Relaxed structures: Fm-3m LiF(100) on R-3m CdCl2(0001)

5 cells of LiF(100) on 3 of CdCl2(0001), with [001] along [1-210]; the film is strained by +0.6% and −3.2% in the plane and +1.2% along its normal. The learned potential PET-MAD placed the film on the substrate, for up to three pairs of terminations. DFT then relaxed up to 6 Å on each side of the interface, with the rest of the substrate held and the rest of the film rigid, and the same atoms of each slab alone.

The interface (12 Cd, 24 Cl, 45 F and 45 Li atoms), relaxed in r2SCAN+rVV10:
126
Lattice="3.8401 0 0 -1.9201 9.977 0 0 0 53.76" pbc="T T F"
Cl 1.917 1.107 7.157
Cl -0.003 4.432 7.157
Cl 1.917 7.758 7.157
Cd 3.838 -0.001 8.6
Cd 1.918 3.325 8.6
Cd -0.002 6.651 8.6
Cl -0.003 2.217 10.036
Cl 1.918 5.542 10.036
Cl -0.003 8.868 10.036
Cl 0 0 12.997
Cl 1.92 3.326 12.997
Cl 0 6.651 12.997
Cd 0 2.217 14.437
Cd 1.92 5.543 14.437
Cd 0 8.868 14.437
Cl 1.92 1.109 15.876
Cl 0 4.434 15.876
Cl 1.92 7.76 15.876
Cl 0 2.217 18.789
Cl 1.92 5.543 18.789
Cl 0 8.868 18.789
Cd 1.92 1.109 20.229
Cd 0 4.434 20.229
Cd 1.92 7.76 20.229
Cl 0 0 21.668
Cl 1.92 3.326 21.668
Cl 0 6.651 21.668
Cl 1.898 1.096 24.623
Cl -0.019 4.435 24.604
Cl 1.899 7.773 24.616
Cd 1.9 3.321 26.031
Cd -0.02 6.658 26.041
Cd 3.816 0 26.076
Cl -0.022 2.221 27.479
Cl 1.902 5.544 27.459
Cl -0.026 8.868 27.5
Li -0.085 1.233 30.526
F 1.835 1.234 30.456
F -0.087 3.235 30.508
F 1.833 5.207 30.538
F -0.086 7.193 30.466
Li 1.834 7.2 30.544
Li -0.085 9.203 30.507
F 1.836 9.204 30.454
Li 1.833 3.225 30.571
Li -0.087 5.211 30.578
F -0.086 1.22 32.502
Li 1.834 1.219 32.5
Li -0.087 3.217 32.521
F 1.833 3.212 32.529
F -0.087 5.219 32.537
Li 1.833 5.214 32.526
Li -0.087 7.214 32.507
F 1.834 7.218 32.511
F -0.086 9.206 32.494
Li 1.834 9.208 32.49
Li -0.087 1.22 34.524
F 1.833 1.22 34.517
F -0.087 3.216 34.525
Li 1.833 3.216 34.531
Li -0.087 5.218 34.532
F 1.833 5.217 34.527
F -0.087 7.216 34.52
Li 1.833 7.216 34.526
Li -0.087 9.206 34.521
F 1.833 9.207 34.514
F -0.087 1.225 36.53
Li 1.833 1.225 36.53
Li -0.087 3.22 36.53
F 1.833 3.22 36.53
F -0.087 5.215 36.53
Li 1.833 5.215 36.53
Li -0.087 7.211 36.53
F 1.833 7.211 36.53
F -0.087 9.206 36.53
Li 1.833 9.206 36.53
Li -0.087 1.225 38.536
F 1.833 1.225 38.536
F -0.087 3.22 38.536
Li 1.833 3.22 38.536
Li -0.087 5.215 38.536
F 1.833 5.215 38.536
F -0.087 7.211 38.536
Li 1.833 7.211 38.536
Li -0.087 9.206 38.536
F 1.833 9.206 38.536
F -0.087 1.225 40.543
Li 1.833 1.225 40.543
Li -0.087 3.22 40.543
F 1.833 3.22 40.543
F -0.087 5.215 40.543
Li 1.833 5.215 40.543
Li -0.087 7.211 40.543
F 1.833 7.211 40.543
F -0.087 9.206 40.543
Li 1.833 9.206 40.543
Li -0.087 1.225 42.549
F 1.833 1.225 42.549
F -0.087 3.22 42.549
Li 1.833 3.22 42.549
Li -0.087 5.215 42.549
F 1.833 5.215 42.549
F -0.087 7.211 42.549
Li 1.833 7.211 42.549
Li -0.087 9.206 42.549
F 1.833 9.206 42.549
F -0.085 1.224 44.558
Li 1.836 1.226 44.566
Li -0.084 3.221 44.566
F 1.835 3.22 44.558
F -0.085 5.215 44.558
Li 1.836 5.217 44.566
Li -0.085 7.212 44.566
F 1.835 7.21 44.558
F -0.085 9.206 44.558
Li 1.836 9.208 44.566
Li -0.084 1.223 46.519
Li 1.836 3.218 46.519
Li -0.084 5.214 46.519
Li 1.836 7.209 46.519
Li -0.084 9.204 46.519
F 1.836 1.225 46.601
F -0.084 3.22 46.601
F 1.836 5.215 46.601
F -0.084 7.211 46.601
F 1.836 9.206 46.601

The strained slab of Fm-3m LiF(100) alone (45 F and 45 Li atoms), relaxed in r2SCAN+rVV10:
90
Lattice="3.8401 0 0 -1.9201 9.977 0 0 0 30.24" pbc="T T F"
Li -0.088 1.225 7.128
F 1.831 1.227 7.069
F -0.089 3.222 7.069
Li 1.832 3.221 7.128
Li -0.088 5.216 7.128
F 1.831 5.218 7.069
F -0.089 7.213 7.069
Li 1.832 7.212 7.128
Li -0.088 9.207 7.128
F 1.831 9.208 7.069
F -0.089 1.227 9.102
Li 1.831 1.226 9.089
Li -0.089 3.221 9.089
F 1.831 3.222 9.102
F -0.089 5.218 9.102
Li 1.831 5.217 9.089
Li -0.09 7.212 9.089
F 1.831 7.213 9.102
F -0.089 9.209 9.102
Li 1.831 9.207 9.089
Li -0.09 1.226 11.106
F 1.83 1.228 11.106
F -0.09 3.223 11.106
Li 1.83 3.222 11.106
Li -0.09 5.217 11.106
F 1.83 5.218 11.106
F -0.09 7.214 11.106
Li 1.83 7.213 11.106
Li -0.09 9.208 11.106
F 1.83 9.209 11.106
F -0.091 1.228 13.115
Li 1.829 1.228 13.115
Li -0.091 3.224 13.115
F 1.829 3.224 13.115
F -0.091 5.219 13.115
Li 1.829 5.219 13.115
Li -0.091 7.214 13.115
F 1.829 7.214 13.115
F -0.091 9.21 13.115
Li 1.829 9.21 13.115
Li -0.091 1.228 15.121
F 1.829 1.228 15.121
F -0.091 3.224 15.121
Li 1.829 3.224 15.121
Li -0.091 5.219 15.121
F 1.829 5.219 15.121
F -0.091 7.214 15.121
Li 1.829 7.214 15.121
Li -0.091 9.21 15.121
F 1.829 9.21 15.121
F -0.091 1.228 17.128
Li 1.829 1.228 17.128
Li -0.091 3.224 17.128
F 1.829 3.224 17.128
F -0.091 5.219 17.128
Li 1.829 5.219 17.128
Li -0.091 7.214 17.128
F 1.829 7.214 17.128
F -0.091 9.21 17.128
Li 1.829 9.21 17.128
Li -0.091 1.228 19.134
F 1.829 1.228 19.134
F -0.091 3.224 19.134
Li 1.829 3.224 19.134
Li -0.091 5.219 19.134
F 1.829 5.219 19.134
F -0.091 7.214 19.134
Li 1.829 7.214 19.134
Li -0.091 9.21 19.134
F 1.829 9.21 19.134
F -0.089 1.228 21.143
F 1.831 3.223 21.143
F -0.089 5.218 21.143
F 1.831 7.214 21.143
F -0.089 9.209 21.143
Li 1.832 1.23 21.151
Li -0.088 3.225 21.151
Li 1.832 5.22 21.151
Li -0.088 7.216 21.151
Li 1.832 9.211 21.151
Li -0.088 1.226 23.104
Li 1.833 3.222 23.104
Li -0.088 5.217 23.104
Li 1.833 7.213 23.104
Li -0.088 9.208 23.104
F 1.833 1.228 23.186
F -0.088 3.224 23.186
F 1.833 5.219 23.186
F -0.088 7.214 23.186
F 1.833 9.21 23.186
